Relaxed structures: R-3c LaAlO3(10-14) on P21/c LaTaO4(100)

1 cell of LaAlO3(10-14) on 1 of LaTaO4(100), with [1-210] along [010]; the film is strained by +4.0% and +3.2% in the plane and −1.5% along its normal. The learned potential PET-MAD placed the film on the substrate, for up to three pairs of terminations. DFT then relaxed up to 6 Å on each side of the interface, with the rest of the substrate held and the rest of the film rigid, and the same atoms of each slab alone.

The interface (14 Al, 26 La, 90 O and 12 Ta atoms), relaxed in r2SCAN+rVV10:
142
Lattice="5.5612 0 0 0 7.7989 0 0 0 53.76" pbc="T T F"
O 0.044 1.826 6.952
O 2.738 5.723 6.953
O 2.841 1.549 7.268
O 5.502 5.449 7.268
La 4.105 3.585 7.564
La 4.237 7.484 7.572
Ta 1.314 1.712 8.379
Ta 1.468 5.61 8.381
O 1.811 3.674 8.474
O 0.972 7.573 8.47
O 5.115 2.254 9.401
O 3.227 6.155 9.403
O 2.341 1.475 10.112
O 0.441 5.376 10.113
O 4.637 0.027 11.002
Ta 4.073 1.917 11.021
O 3.706 3.927 11.004
Ta 4.27 5.817 11.022
La 1.271 0.104 12.331
O 5.506 2.197 12.283
La 1.509 4.004 12.331
O 2.836 6.096 12.283
O 2.873 1.884 12.624
O 5.469 5.783 12.624
O 0.092 0.253 14.375
O 2.689 4.153 14.375
La 4.052 2.033 14.668
O 0.056 3.839 14.717
La 4.29 5.932 14.668
O 2.725 7.739 14.717
Ta 1.301 0.177 15.98
O 1.86 2.111 15.985
Ta 1.479 4.077 15.98
O 0.921 6.011 15.985
O 5.09 0.714 16.83
O 3.252 4.613 16.83
O 0.471 3.814 17.636
O 2.31 7.713 17.636
Ta 4.082 0.451 18.486
O 3.702 2.416 18.481
Ta 4.26 4.35 18.486
O 4.64 6.316 18.481
O 5.506 0.688 19.749
O 2.836 4.587 19.749
La 1.509 2.494 19.798
La 1.271 6.394 19.798
O 2.873 0.375 20.091
O 5.469 4.274 20.091
O 2.689 2.643 21.842
O 0.092 6.543 21.842
La 4.052 0.524 22.135
La 4.29 4.423 22.135
O 0.056 2.33 22.183
O 2.725 6.23 22.183
Ta 1.492 2.584 23.442
Ta 1.288 6.484 23.441
O 1.819 0.595 23.454
O 0.962 4.495 23.454
O 3.277 2.987 24.296
O 5.066 6.887 24.297
O 0.53 2.349 25.136
O 2.251 6.25 25.136
O 3.711 0.794 25.909
O 4.632 4.694 25.909
Ta 4.26 2.684 26.003
Ta 4.083 6.583 26.003
La 1.586 0.85 27.032
La 1.197 4.75 27.03
O 2.814 3.063 27.17
O 5.528 6.963 27.171
O 5.381 2.446 27.608
O 2.962 6.346 27.609
O 2.78 1.031 29.025
O 0.005 4.93 29.025
La 4.221 6.935 29.749
La 4.125 3.036 29.752
O 1.595 3.102 30.209
O 1.19 7.002 30.208
Al 1.505 1.126 30.299
Al 1.28 5.025 30.298
O 5.311 1.255 30.965
O 3.035 5.155 30.964
O 2.566 1.038 31.7
O 0.218 4.938 31.699
Al 4.146 1.127 32.666
O 4.017 3.086 32.676
Al 4.199 5.026 32.666
O 4.329 6.985 32.677
La 1.434 3.079 32.753
La 1.351 6.978 32.753
O 0.167 1.227 33.818
O 2.617 5.125 33.817
O 2.969 1.026 34.203
O 5.377 4.925 34.203
Al 1.392 1.122 35.335
O 1.579 3.072 35.336
La 4.163 3.071 35.334
Al 1.392 5.022 35.335
O 1.205 6.972 35.334
La 4.184 6.971 35.335
O 5.439 1.24 36.538
O 2.905 5.141 36.537
O 2.658 0.997 36.765
O 0.126 4.898 36.764
Al 4.173 1.115 37.966
La 1.403 3.064 37.966
O 3.986 3.065 37.965
Al 4.172 5.014 37.966
La 1.383 6.964 37.965
O 4.359 6.964 37.966
O 0.125 1.234 39.168
O 2.659 5.132 39.169
O 2.906 0.991 39.395
O 5.439 4.889 39.396
Al 1.392 1.107 40.597
O 1.579 3.057 40.597
La 4.163 3.057 40.596
Al 1.392 5.007 40.597
O 1.205 6.957 40.596
La 4.184 6.956 40.597
O 5.37 1.203 41.725
O 2.975 5.106 41.727
O 2.621 1.005 42.084
O 0.164 4.906 42.084
Al 4.176 1.102 43.228
La 1.415 3.052 43.222
Al 4.171 5.002 43.229
La 1.372 6.952 43.221
O 4.035 3.048 43.251
O 4.312 6.946 43.254
O 0.178 1.179 44.248
O 2.607 5.076 44.251
O 2.92 1.013 44.85
O 5.427 4.912 44.856
Al 1.165 1.108 45.758
O 1.513 3.034 45.822
Al 1.622 5.007 45.76
O 1.275 6.935 45.82
La 4.133 3.027 45.921
La 4.218 6.928 45.922
O 5.243 1.141 46.815
O 3.103 5.042 46.821

The strained slab of R-3c LaAlO3(10-14) alone (14 Al, 14 La and 42 O atoms), relaxed in r2SCAN+rVV10:
70
Lattice="5.5612 0 0 0 7.7989 0 0 0 30.72" pbc="T T F"
O 3.102 1.104 6.507
O 5.244 5.004 6.507
La 4.144 3.097 7.392
La 4.2 6.997 7.392
O 1.481 3.095 7.499
O 1.304 6.994 7.498
Al 1.623 1.128 7.562
Al 1.161 5.027 7.562
O 5.42 1.203 8.464
O 2.925 5.103 8.464
O 2.599 1.069 9.074
O 0.186 4.968 9.074
Al 4.17 1.13 10.091
La 1.41 3.085 10.102
O 4.046 3.083 10.06
Al 4.176 5.029 10.091
La 1.374 6.984 10.102
O 4.299 6.982 10.061
O 0.167 1.224 11.232
O 2.616 5.122 11.232
O 2.975 1.029 11.593
O 5.37 4.927 11.593
Al 1.391 1.123 12.729
O 1.578 3.073 12.73
La 4.163 3.073 12.729
Al 1.392 5.023 12.729
O 1.204 6.973 12.728
La 4.183 6.972 12.729
O 5.439 1.241 13.932
O 2.905 5.143 13.932
O 2.658 0.998 14.159
O 0.125 4.899 14.159
Al 4.172 1.116 15.36
La 1.403 3.065 15.36
O 3.985 3.066 15.359
Al 4.172 5.015 15.36
La 1.382 6.965 15.36
O 4.359 6.965 15.361
O 0.124 1.236 16.562
O 2.658 5.133 16.563
O 2.905 0.993 16.79
O 5.438 4.89 16.79
Al 1.391 1.108 17.991
O 1.578 3.058 17.992
La 4.163 3.058 17.991
Al 1.392 5.008 17.991
O 1.204 6.958 17.99
La 4.183 6.957 17.991
O 5.369 1.204 19.119
O 2.974 5.107 19.121
O 2.62 1.006 19.478
O 0.164 4.907 19.479
Al 4.175 1.103 20.622
O 4.034 3.049 20.645
La 1.414 3.053 20.616
Al 4.171 5.003 20.623
O 4.311 6.947 20.648
La 1.372 6.953 20.616
O 0.178 1.18 21.642
O 2.607 5.077 21.645
O 2.92 1.014 22.245
O 5.427 4.913 22.25
Al 1.165 1.109 23.152
O 1.512 3.035 23.216
Al 1.622 5.008 23.154
O 1.274 6.936 23.214
La 4.132 3.028 23.315
La 4.217 6.929 23.316
O 5.243 1.142 24.21
O 3.102 5.043 24.215

The interface (14 Al, 26 La, 90 O and 12 Ta atoms), relaxed in r2SCAN+rVV10:
142
Lattice="5.5612 0 0 0 7.7989 0 0 0 53.76" pbc="T T F"
O 0.044 1.826 6.862
O 2.738 5.723 6.862
O 2.841 1.549 7.178
O 5.502 5.449 7.178
La 4.105 3.585 7.474
La 4.237 7.484 7.481
Ta 1.314 1.712 8.289
Ta 1.468 5.61 8.29
O 1.811 3.674 8.383
O 0.972 7.573 8.38
O 5.115 2.254 9.311
O 3.227 6.155 9.312
O 2.341 1.475 10.021
O 0.441 5.376 10.022
O 4.637 0.027 10.912
Ta 4.073 1.917 10.931
O 3.706 3.927 10.913
Ta 4.27 5.817 10.932
La 1.271 0.104 12.241
O 5.506 2.197 12.192
La 1.509 4.004 12.241
O 2.836 6.096 12.192
O 2.873 1.884 12.534
O 5.469 5.783 12.534
O 0.092 0.253 14.285
O 2.689 4.153 14.285
La 4.052 2.033 14.578
O 0.056 3.839 14.627
La 4.29 5.932 14.578
O 2.725 7.739 14.627
Ta 1.301 0.177 15.89
O 1.86 2.111 15.895
Ta 1.479 4.077 15.89
O 0.921 6.011 15.895
O 5.09 0.714 16.739
O 3.252 4.613 16.739
O 0.471 3.814 17.546
O 2.31 7.713 17.546
Ta 4.082 0.451 18.395
O 3.702 2.416 18.39
Ta 4.26 4.35 18.395
O 4.64 6.316 18.39
O 5.506 0.688 19.658
La 1.509 2.494 19.707
O 2.836 4.587 19.658
La 1.271 6.394 19.707
O 2.873 0.375 20
O 5.469 4.274 20
O 2.689 2.643 21.751
O 0.092 6.543 21.751
La 4.052 0.524 22.044
La 4.29 4.423 22.044
O 0.056 2.33 22.093
O 2.725 6.23 22.093
O 1.839 0.594 23.383
Ta 1.487 2.571 23.361
O 0.938 4.502 23.399
Ta 1.294 6.473 23.352
O 5.102 6.89 24.237
O 3.157 2.992 24.339
O 0.411 2.302 24.96
O 2.312 6.253 25.012
O 3.818 0.754 25.902
O 4.496 4.641 25.905
Ta 4.26 2.664 26.038
Ta 4.137 6.576 25.967
La 1.477 0.759 26.746
La 1.347 4.655 26.731
O 0.123 6.712 27.016
O 2.803 2.807 27.309
O 5.519 2.597 27.43
O 2.98 6.526 27.525
O 1.478 4.722 29.003
O 1.573 0.731 29.077
La 2.685 2.746 29.883
La 2.825 6.625 29.969
O 5.408 6.636 30.189
Al 0.195 0.748 30.275
O 0.3 2.722 30.34
Al 0.202 4.73 30.265
O 4.047 0.913 31.043
O 4.137 4.545 31.149
O 1.439 4.877 31.546
O 1.33 0.603 31.671
Al 2.901 0.778 32.695
O 2.718 2.724 32.714
La 0.13 2.753 32.74
Al 2.878 4.681 32.699
O 3.144 6.632 32.735
La 0.107 6.615 32.797
O 4.457 0.911 33.863
O 4.29 4.54 34.017
O 1.502 4.806 34.04
O 1.693 0.653 34.208
Al 0.132 0.773 35.357
O 0.319 2.723 35.358
La 2.903 2.722 35.356
Al 0.132 4.673 35.357
La 2.924 6.622 35.357
O 5.506 6.623 35.356
O 4.179 0.891 36.56
O 1.645 4.792 36.559
O 1.398 0.648 36.787
O 4.426 4.549 36.786
Al 2.913 0.766 37.988
La 0.143 2.715 37.988
O 2.725 2.716 37.987
Al 2.912 4.665 37.988
La 0.123 6.614 37.987
O 3.099 6.615 37.989
O 4.426 0.885 39.19
O 1.399 4.783 39.191
O 1.646 0.642 39.417
O 4.179 4.54 39.418
Al 0.132 0.758 40.619
O 0.319 2.708 40.62
La 2.903 2.708 40.618
Al 0.132 4.658 40.619
La 2.924 6.607 40.619
O 5.506 6.608 40.618
O 1.715 4.771 41.749
O 1.508 0.633 41.926
O 4.284 0.885 41.931
O 4.463 4.529 42.097
La 0.081 6.633 43.208
O 3.127 6.598 43.246
Al 2.896 0.753 43.257
La 0.085 2.666 43.273
O 2.757 2.709 43.281
Al 2.914 4.655 43.253
O 1.35 4.803 44.291
O 1.459 0.59 44.406
O 4.254 0.853 44.726
O 4.158 4.554 44.865
Al 0.312 0.707 45.791
O 0.264 2.689 45.779
Al 0.275 4.699 45.753
La 2.795 6.597 45.913
O 5.494 6.616 45.887
La 2.698 2.698 45.984
O 1.752 4.698 46.837
O 1.781 0.709 46.911

The strained slab of R-3c LaAlO3(10-14) alone (14 Al, 14 La and 42 O atoms), relaxed in r2SCAN+rVV10:
70
Lattice="5.5612 0 0 0 7.7989 0 0 0 32" pbc="T T F"
O 1.794 4.725 7.079
O 1.776 0.73 7.154
La 2.733 2.733 7.987
La 2.835 6.623 8.063
O 5.492 6.619 8.09
Al 0.299 0.731 8.226
O 0.27 2.739 8.189
Al 0.332 4.725 8.19
O 4.175 0.888 9.125
O 4.257 4.572 9.233
O 1.463 4.852 9.576
O 1.36 0.626 9.691
Al 2.926 0.776 10.728
O 2.755 2.723 10.691
La 0.097 2.753 10.704
Al 2.902 4.679 10.726
O 3.144 6.632 10.728
La 0.103 6.603 10.782
O 4.47 0.91 11.887
O 4.294 4.54 12.044
O 1.518 4.807 12.055
O 1.72 0.655 12.227
Al 0.142 0.771 13.369
O 0.329 2.722 13.37
La 2.914 2.721 13.369
Al 0.143 4.671 13.369
La 2.934 6.621 13.369
O 5.516 6.622 13.368
O 4.19 0.889 14.572
O 1.655 4.791 14.572
O 1.409 0.646 14.799
O 4.437 4.548 14.799
Al 2.923 0.764 16
La 0.154 2.714 16
O 2.736 2.715 15.999
Al 2.923 4.663 16
La 0.133 6.613 16
O 3.11 6.614 16.001
O 4.436 0.884 17.203
O 1.409 4.781 17.203
O 1.657 0.641 17.43
O 4.189 4.538 17.43
Al 0.142 0.757 18.631
O 0.329 2.707 18.632
La 2.914 2.706 18.631
Al 0.143 4.657 18.631
La 2.934 6.606 18.631
O 5.516 6.607 18.63
O 1.726 4.77 19.761
O 1.519 0.632 19.939
O 4.295 0.884 19.944
O 4.473 4.527 20.11
La 0.092 6.632 21.22
Al 2.907 0.751 21.269
La 0.096 2.665 21.286
O 2.768 2.707 21.294
Al 2.925 4.653 21.265
O 3.138 6.596 21.258
O 1.361 4.802 22.304
O 1.469 0.589 22.418
O 4.265 0.852 22.738
O 4.168 4.552 22.878
Al 0.323 0.705 23.804
O 0.274 2.687 23.792
Al 0.286 4.698 23.765
La 2.805 6.596 23.926
O 5.505 6.614 23.9
La 2.709 2.696 23.997
O 1.763 4.696 24.85
O 1.792 0.707 24.924

The interface (14 Al, 26 La, 90 O and 12 Ta atoms), relaxed in r2SCAN+rVV10:
142
Lattice="5.5612 0 0 0 7.7989 0 0 0 53.76" pbc="T T F"
O 0.044 1.826 6.926
O 2.738 5.723 6.927
O 2.841 1.549 7.243
O 5.502 5.449 7.242
La 4.105 3.585 7.539
La 4.237 7.484 7.546
Ta 1.314 1.712 8.354
O 1.811 3.674 8.448
Ta 1.468 5.61 8.355
O 0.972 7.573 8.444
O 5.115 2.254 9.375
O 3.227 6.155 9.377
O 2.341 1.475 10.086
O 0.441 5.376 10.087
O 4.637 0.027 10.977
Ta 4.073 1.917 10.995
O 3.706 3.927 10.978
Ta 4.27 5.817 10.996
La 1.271 0.104 12.306
O 5.506 2.197 12.257
La 1.509 4.004 12.306
O 2.836 6.096 12.257
O 2.873 1.884 12.598
O 5.469 5.783 12.598
O 0.092 0.253 14.349
O 2.689 4.153 14.349
La 4.052 2.033 14.642
La 4.29 5.932 14.642
O 0.056 3.839 14.691
O 2.725 7.739 14.691
Ta 1.301 0.177 15.954
O 1.86 2.111 15.96
Ta 1.479 4.077 15.954
O 0.921 6.011 15.96
O 5.09 0.714 16.804
O 3.252 4.613 16.804
O 0.471 3.814 17.61
O 2.31 7.713 17.61
Ta 4.082 0.451 18.46
O 3.702 2.416 18.455
Ta 4.26 4.35 18.46
O 4.64 6.316 18.455
O 5.506 0.688 19.723
O 2.836 4.587 19.723
La 1.509 2.494 19.772
La 1.271 6.394 19.772
O 2.873 0.375 20.065
O 5.469 4.274 20.065
O 2.689 2.643 21.816
O 0.092 6.543 21.816
La 4.052 0.524 22.109
La 4.29 4.423 22.109
O 0.056 2.33 22.158
O 2.725 6.23 22.158
O 1.814 0.595 23.43
Ta 1.493 2.588 23.415
O 0.967 4.495 23.431
Ta 1.288 6.487 23.415
O 3.28 2.976 24.27
O 5.063 6.877 24.27
O 0.536 2.355 25.116
O 2.246 6.256 25.115
O 3.717 0.788 25.881
O 4.627 4.687 25.879
Ta 4.259 2.675 25.98
Ta 4.083 6.575 25.98
La 1.582 0.842 26.985
La 1.2 4.741 26.984
O 2.814 3.06 27.138
O 5.53 6.958 27.137
O 5.377 2.43 27.592
O 2.967 6.328 27.592
O 2.787 1.033 28.967
O 5.56 4.932 28.968
La 4.135 3.054 29.73
La 4.213 6.954 29.729
Al 1.518 1.143 30.249
O 1.643 3.131 30.163
Al 1.269 5.043 30.248
O 1.143 7.03 30.162
O 5.364 1.323 31.007
O 2.985 5.223 31.006
O 2.623 1.011 31.595
O 0.165 4.911 31.596
Al 4.122 1.144 32.649
Al 4.226 5.043 32.649
La 1.417 3.089 32.724
O 3.96 3.108 32.674
La 1.369 6.988 32.724
O 4.388 7.007 32.676
O 0.049 1.279 33.922
O 2.737 5.177 33.921
O 2.829 1.003 34.053
O 5.518 4.901 34.053
Al 1.393 1.146 35.317
O 1.58 3.095 35.317
La 4.164 3.096 35.316
Al 1.393 5.046 35.316
O 1.206 6.995 35.315
La 4.185 6.995 35.316
O 2.906 1.026 36.519
O 5.44 4.928 36.52
O 0.126 1.27 36.746
O 2.659 5.171 36.746
Al 4.173 1.154 37.947
La 1.404 3.103 37.947
O 3.986 3.103 37.946
Al 4.174 5.053 37.947
La 1.384 7.003 37.947
O 4.36 7.002 37.948
O 2.66 1.036 39.151
O 0.125 4.933 39.15
O 5.44 1.279 39.377
O 2.907 5.176 39.377
Al 1.393 1.161 40.578
O 1.58 3.11 40.579
La 4.164 3.111 40.578
Al 1.393 5.061 40.578
O 1.206 7.01 40.577
La 4.185 7.01 40.578
O 5.521 1.294 41.843
O 2.828 5.197 41.843
O 2.759 1.026 41.935
O 0.028 4.927 41.938
Al 4.206 1.158 43.212
La 1.389 3.128 43.212
O 3.99 3.1 43.231
Al 4.141 5.057 43.213
La 1.398 7.028 43.212
O 4.359 6.997 43.235
O 0.139 1.271 44.305
O 2.645 5.167 44.306
O 2.879 1.028 44.778
O 5.47 4.927 44.786
Al 1.147 1.164 45.779
O 1.546 3.077 45.842
Al 1.64 5.065 45.779
O 1.244 6.982 45.841
La 4.126 3.073 45.904
La 4.221 6.975 45.903
O 5.215 1.2 46.836
O 3.125 5.103 46.841

The strained slab of R-3c LaAlO3(10-14) alone (14 Al, 14 La and 42 O atoms), relaxed in r2SCAN+rVV10:
70
Lattice="5.5612 0 0 0 7.7989 0 0 0 32" pbc="T T F"
O 3.126 1.109 7.107
O 5.223 5.009 7.107
La 4.135 3.128 8.029
La 4.214 7.028 8.029
O 1.528 3.121 8.1
O 1.26 7.02 8.101
Al 1.643 1.142 8.162
Al 1.145 5.041 8.162
O 5.462 1.265 9.15
O 2.887 5.165 9.151
O 2.64 1.044 9.636
O 0.147 4.943 9.636
Al 4.138 1.146 10.728
La 1.393 3.087 10.733
O 3.991 3.103 10.702
Al 4.21 5.046 10.728
La 1.395 6.987 10.733
O 4.358 7.002 10.703
O 0.031 1.275 11.998
O 2.756 5.174 11.998
O 2.825 1.003 12.097
O 5.523 4.902 12.097
Al 1.393 1.145 13.368
O 1.58 3.095 13.369
La 4.164 3.095 13.368
Al 1.393 5.045 13.368
O 1.206 6.994 13.367
La 4.185 6.995 13.368
O 2.906 1.025 14.571
O 5.44 4.927 14.571
O 0.126 1.268 14.797
O 2.659 5.17 14.798
Al 4.173 1.153 15.999
La 1.404 3.103 15.999
O 3.986 3.102 15.998
Al 4.174 5.052 15.999
La 1.384 7.002 15.999
O 4.361 7.001 16
O 2.66 1.035 17.202
O 0.125 4.932 17.202
O 5.44 1.278 17.429
O 2.907 5.175 17.428
Al 1.393 1.16 18.63
O 1.58 3.109 18.631
La 4.164 3.11 18.63
Al 1.393 5.06 18.63
O 1.206 7.008 18.629
La 4.185 7.009 18.63
O 5.521 1.293 19.895
O 2.828 5.196 19.895
O 2.759 1.025 19.987
O 0.029 4.926 19.99
Al 4.206 1.157 21.263
La 1.389 3.127 21.264
O 3.99 3.099 21.283
Al 4.141 5.056 21.264
La 1.398 7.027 21.264
O 4.359 6.996 21.286
O 0.14 1.27 22.357
O 2.645 5.165 22.358
O 2.879 1.027 22.829
O 5.47 4.926 22.838
Al 1.147 1.163 23.831
Al 1.64 5.064 23.831
O 1.546 3.076 23.893
O 1.244 6.981 23.892
La 4.126 3.072 23.956
La 4.221 6.974 23.955
O 5.215 1.199 24.888
O 3.125 5.101 24.893
